Relaxed structures: P63mc InN(11-20) on P-3m1 MgBe2N2(10-11)

2 cells of InN(11-20) on 4 of MgBe2N2(10-11), with [1-100] along [1-210]; the film is strained by −1.1% and −4.2% in the plane and +2.9% along its normal. The learned potential PET-MAD placed the film on the substrate, for up to three pairs of terminations. DFT then relaxed up to 6 Å on each side of the interface, with the rest of the substrate held and the rest of the film rigid, and the same atoms of each slab alone.

The interface (56 Be, 52 In, 28 Mg and 108 N atoms), relaxed in r2SCAN+rVV10:
244
Lattice="-5.8744 0 0 0 -11.3149 0 0 0 51.84" pbc="T T F"
Be -2.939 -9.276 6.697
Be -0.002 -9.276 6.697
Be -4.407 -3.618 6.697
Be -1.47 -3.618 6.697
N -4.407 -8.495 6.99
N -1.469 -8.495 6.99
N -2.938 -2.837 6.99
N -0.001 -2.837 6.99
Mg -2.937 -6.801 7.068
Mg 0 -6.801 7.068
Mg -4.406 -1.143 7.068
Mg -1.469 -1.143 7.068
N -2.938 -10.852 7.3
N -0.001 -10.852 7.3
N -4.407 -5.194 7.3
N -1.47 -5.194 7.3
Be -4.407 -10.118 7.845
Be -1.47 -10.118 7.845
Be -2.938 -4.461 7.845
Be -0.001 -4.461 7.845
Be -4.406 -8.151 8.739
Be -1.469 -8.151 8.739
Be -2.937 -2.494 8.739
Be 0 -2.494 8.739
N -2.938 -7.353 9.277
N -0.001 -7.353 9.277
N -4.406 -1.696 9.277
N -1.469 -1.696 9.277
Mg -4.406 -5.721 9.413
Mg -1.469 -5.721 9.413
Mg -2.937 -0.064 9.413
Mg 0 -0.064 9.413
N -4.406 -9.738 9.561
N -1.469 -9.738 9.561
N -2.937 -4.08 9.561
N 0 -4.08 9.561
Be -2.938 -8.934 10.083
Be 0 -8.934 10.083
Be -4.406 -3.276 10.083
Be -1.469 -3.276 10.083
Be -2.937 -7.013 11.002
Be 0 -7.013 11.002
Be -4.406 -1.355 11.002
Be -1.469 -1.355 11.002
N -4.406 -6.204 11.544
N -1.469 -6.204 11.544
N -2.937 -0.546 11.544
N 0 -0.546 11.544
Mg -4.406 -10.232 11.673
Mg -1.469 -10.232 11.673
Mg -2.937 -4.575 11.673
Mg 0 -4.575 11.673
N -2.937 -8.604 11.803
N 0 -8.604 11.803
N -4.406 -2.946 11.803
N -1.469 -2.946 11.803
Be -4.406 -7.794 12.345
Be -1.469 -7.794 12.345
Be -2.937 -2.136 12.345
Be 0 -2.136 12.345
Be -4.406 -5.869 13.274
Be -1.469 -5.869 13.274
Be -2.937 -0.212 13.274
Be 0 -0.212 13.274
N -4.406 -10.717 13.816
N -1.469 -10.717 13.816
N -2.937 -5.06 13.816
N 0 -5.06 13.816
Mg -2.937 -9.088 13.945
Mg 0 -9.088 13.945
Mg -4.406 -3.431 13.945
Mg -1.469 -3.431 13.945
N -4.406 -7.46 14.075
N -1.469 -7.46 14.075
N -2.937 -1.802 14.075
N 0 -1.802 14.075
Be -2.937 -6.65 14.617
Be 0 -6.65 14.617
Be -4.406 -0.993 14.617
Be -1.469 -0.993 14.617
Be -4.406 -10.383 15.546
Be -1.469 -10.383 15.546
Be -2.937 -4.726 15.546
Be 0 -4.726 15.546
N -2.937 -9.574 16.088
N 0 -9.574 16.088
N -4.406 -3.916 16.088
N -1.469 -3.916 16.088
Mg -4.406 -7.945 16.218
Mg -1.469 -7.945 16.218
Mg -2.937 -2.287 16.218
Mg 0 -2.287 16.218
N -2.937 -6.316 16.347
N 0 -6.316 16.347
N -4.406 -0.659 16.347
N -1.469 -0.659 16.347
Be -2.937 -11.164 16.889
Be 0 -11.164 16.889
Be -4.406 -5.507 16.889
Be -1.469 -5.507 16.889
Be -5.85 -9.243 17.837
Be -2.938 -9.245 17.813
Be -4.428 -3.585 17.825
Be -1.477 -3.588 17.819
N -4.401 -8.432 18.352
N -1.429 -8.448 18.4
N -5.87 -2.775 18.352
N -2.989 -2.784 18.38
Mg -2.901 -6.81 18.509
Mg -0.005 -6.787 18.497
Mg -1.507 -1.163 18.507
Mg -4.401 -1.126 18.49
N -5.872 -10.83 18.63
N -2.92 -10.821 18.586
N -4.415 -5.179 18.621
N -1.489 -5.165 18.596
Be -1.492 -10.04 19.116
Be -2.939 -4.374 19.143
Be -4.34 -10.053 19.171
Be -0.051 -4.39 19.155
Be -4.397 -8.076 20.06
Be -5.862 -2.43 20.095
Be -1.361 -8.088 20.184
Be -3.07 -2.426 20.162
N -1.503 -1.729 20.543
N -2.917 -7.361 20.598
Mg -0.001 -11.296 20.698
N -5.779 -7.296 20.741
Mg -4.398 -5.649 20.708
N -4.332 -9.745 20.85
N -0.067 -4.073 20.837
N -4.486 -1.614 20.794
N -1.429 -9.661 21.026
N -3.006 -4.025 20.976
Be -1.519 -3.306 20.986
Be -2.941 -8.941 21.103
Mg -1.557 -5.816 21.135
Mg -2.819 -0.217 21.241
Be -5.592 -8.914 21.576
Be -4.584 -3.291 21.622
N -1.616 -0.417 23.219
N -5.458 -8.866 23.286
In -5.495 -6.796 23.332
N -1.529 -5.946 23.256
N -5.136 -3.192 23.282
In -5.47 -1.134 23.317
In -1.538 -9.636 23.371
In -1.27 -3.897 23.457
In -4.49 -9.53 25.045
In -2.438 -6.682 25.027
N -4.463 -6.023 25.049
N -2.482 -8.824 25.085
In -4.33 -3.88 25.102
N -2.329 -3.166 25.131
In -2.452 -1.031 25.078
N -4.483 -0.358 25.051
In -1.522 -9.513 26.893
N -5.365 -8.852 26.891
In -5.37 -6.705 26.891
N -1.528 -6.031 26.884
In -1.452 -3.885 26.941
N -5.309 -3.183 26.887
In -5.382 -1.032 26.896
N -1.533 -0.346 26.899
In -4.441 -9.522 28.712
N -2.413 -8.843 28.712
In -2.436 -6.692 28.712
N -4.46 -6.016 28.712
In -4.441 -3.864 28.712
N -2.413 -3.185 28.712
In -2.436 -1.035 28.712
N -4.46 -0.359 28.712
In -1.504 -9.522 30.533
N -5.351 -8.843 30.533
In -5.373 -6.692 30.533
N -1.523 -6.016 30.534
In -1.504 -3.864 30.533
N -5.351 -3.185 30.533
In -5.373 -1.035 30.533
N -1.523 -0.359 30.534
In -4.441 -9.522 32.354
N -2.413 -8.843 32.354
In -2.436 -6.692 32.354
N -4.46 -6.016 32.355
In -4.441 -3.864 32.354
N -2.413 -3.185 32.354
In -2.436 -1.035 32.354
N -4.46 -0.359 32.355
In -1.504 -9.522 34.175
N -5.351 -8.843 34.175
In -5.373 -6.692 34.175
N -1.523 -6.016 34.175
In -1.504 -3.864 34.175
N -5.351 -3.185 34.175
In -5.373 -1.035 34.175
N -1.523 -0.359 34.175
In -4.441 -9.522 35.996
N -2.413 -8.843 35.996
In -2.436 -6.692 35.996
N -4.46 -6.016 35.996
In -4.441 -3.864 35.996
N -2.413 -3.185 35.996
In -2.436 -1.035 35.996
N -4.46 -0.359 35.996
In -1.504 -9.522 37.817
N -5.351 -8.843 37.817
In -5.373 -6.692 37.817
N -1.523 -6.016 37.817
In -1.504 -3.864 37.817
N -5.351 -3.185 37.817
In -5.373 -1.035 37.817
N -1.523 -0.359 37.817
In -4.441 -9.522 39.638
N -2.413 -8.843 39.638
In -2.436 -6.692 39.638
N -4.46 -6.016 39.638
In -4.441 -3.864 39.638
N -2.413 -3.185 39.638
In -2.436 -1.035 39.638
N -4.46 -0.359 39.638
In -1.491 -9.529 41.434
In -5.383 -6.701 41.436
In -1.491 -3.872 41.434
In -5.383 -1.043 41.436
N -5.337 -8.852 41.466
N -1.536 -6.022 41.467
N -5.337 -3.194 41.466
N -1.536 -0.365 41.467
In -4.411 -9.521 43.306
N -2.398 -8.841 43.268
In -2.46 -6.692 43.309
N -4.474 -6.012 43.269
In -4.411 -3.863 43.306
N -2.398 -3.183 43.268
In -2.46 -1.034 43.309
N -4.474 -0.355 43.269
In -1.303 -9.669 44.898
In -5.565 -6.839 44.902
In -1.303 -4.011 44.898
In -5.565 -1.182 44.902
N -5.278 -8.861 45.148
N -5.278 -3.204 45.148
N -1.591 -6.032 45.151
N -1.591 -0.374 45.151

The strained slab of P63mc InN(11-20) alone (52 In and 52 N atoms), relaxed in r2SCAN+rVV10:
104
Lattice="-5.8744 0 0 0 -11.3149 0 0 0 35.84" pbc="T T F"
N -5.316 -8.818 6.944
N -1.597 -5.989 6.944
N -5.316 -3.16 6.944
N -1.597 -0.331 6.944
In -1.36 -9.607 7.164
In -5.554 -6.779 7.165
In -1.36 -3.95 7.164
In -5.554 -1.121 7.165
In -4.445 -9.466 8.787
N -2.429 -8.783 8.822
In -2.469 -6.637 8.788
N -4.485 -5.955 8.823
In -4.445 -3.808 8.787
N -2.429 -3.126 8.822
In -2.469 -0.979 8.788
N -4.485 -0.297 8.823
N -5.359 -8.793 10.634
N -1.554 -5.964 10.635
N -5.359 -3.136 10.634
N -1.554 -0.306 10.635
In -1.514 -9.471 10.65
In -5.399 -6.643 10.651
In -1.514 -3.814 10.65
In -5.399 -0.985 10.651
In -4.46 -9.464 12.457
N -2.432 -8.785 12.457
In -2.454 -6.634 12.457
N -4.479 -5.958 12.458
In -4.46 -3.806 12.457
N -2.432 -3.127 12.457
In -2.454 -0.977 12.457
N -4.479 -0.301 12.458
In -1.523 -9.464 14.278
N -5.369 -8.785 14.278
In -5.392 -6.634 14.278
N -1.542 -5.958 14.279
In -1.523 -3.806 14.278
N -5.369 -3.127 14.278
In -5.392 -0.977 14.278
N -1.542 -0.301 14.279
In -4.46 -9.464 16.099
N -2.432 -8.785 16.099
In -2.454 -6.634 16.099
N -4.479 -5.958 16.1
In -4.46 -3.806 16.099
N -2.432 -3.127 16.099
In -2.454 -0.977 16.099
N -4.479 -0.301 16.1
In -1.523 -9.464 17.92
N -5.369 -8.785 17.92
In -5.392 -6.634 17.92
N -1.542 -5.958 17.921
In -1.523 -3.806 17.92
N -5.369 -3.127 17.92
In -5.392 -0.977 17.92
N -1.542 -0.301 17.921
In -4.46 -9.464 19.741
N -2.432 -8.785 19.741
In -2.454 -6.634 19.741
N -4.479 -5.958 19.741
In -4.46 -3.806 19.741
N -2.432 -3.127 19.741
In -2.454 -0.977 19.741
N -4.479 -0.301 19.741
In -1.523 -9.464 21.562
N -5.369 -8.785 21.562
In -5.392 -6.634 21.562
N -1.542 -5.958 21.562
In -1.523 -3.806 21.562
N -5.369 -3.127 21.562
In -5.392 -0.977 21.562
N -1.542 -0.301 21.562
In -4.46 -9.464 23.383
N -2.432 -8.785 23.383
In -2.454 -6.634 23.383
N -4.479 -5.958 23.383
In -4.46 -3.806 23.383
N -2.432 -3.127 23.383
In -2.454 -0.977 23.383
N -4.479 -0.301 23.383
In -1.51 -9.471 25.179
N -5.356 -8.794 25.212
In -5.402 -6.643 25.181
N -1.555 -5.964 25.212
In -1.51 -3.814 25.179
N -5.356 -3.136 25.212
In -5.402 -0.985 25.181
N -1.555 -0.307 25.212
N -2.416 -8.782 27.013
N -4.493 -5.954 27.014
N -2.416 -3.125 27.013
N -4.493 -0.297 27.014
In -4.43 -9.463 27.052
In -2.479 -6.634 27.054
In -4.43 -3.805 27.052
In -2.479 -0.976 27.054
In -1.322 -9.611 28.643
In -5.584 -6.781 28.648
In -1.322 -3.953 28.643
In -5.584 -1.124 28.648
N -5.297 -8.803 28.893
N -1.61 -5.974 28.896
N -5.297 -3.145 28.893
N -1.61 -0.316 28.896
